Relaxed crystal structures

Zr5Si3 (P63/mcm), relaxed in r2SCAN:
{"group": "P6_3/mcm", "cell": {"a": 7.998, "c": 5.572}, "sites": [["Zr", "4d", "1/3", "2/3", 0], ["Zr", "6g", 0.2544, 0, 0.25], ["Si", "6g", 0.6114, 0, 0.25]]}

Ni5Si3 (P63/mcm), relaxed in r2SCAN:
{"group": "P6_3/mcm", "cell": {"a": 6.635, "c": 4.665}, "sites": [["Ni", "4d", "1/3", "2/3", 0], ["Ni", "6g", 0.2613, 0, 0.25], ["Si", "6g", 0.612, 0, 0.25]]}

Nb5Si3 (P63/mcm), relaxed in r2SCAN:
{"group": "P6_3/mcm", "cell": {"a": 7.557, "c": 5.25}, "sites": [["Nb", "4d", "1/3", "2/3", 0], ["Nb", "6g", 0.2506, 0, 0.25], ["Si", "6g", 0.607, 0, 0.25]]}

Zr3Nb2Si3 (P63/mcm), relaxed in r2SCAN:
{"group": "P6_3/mcm", "cell": {"a": 7.847, "c": 5.384}, "sites": [["Nb", "4d", "1/3", "2/3", 0], ["Zr", "6g", 0.2543, 0, 0.25], ["Si", "6g", 0.6059, 0, 0.25]]}

Co5Si3 (P63/mcm), relaxed in r2SCAN:
{"group": "P6_3/mcm", "cell": {"a": 6.606, "c": 4.627}, "sites": [["Co", "4d", "1/3", "2/3", 0], ["Co", "6g", 0.2548, 0, 0.25], ["Si", "6g", 0.6092, 0, 0.25]]}
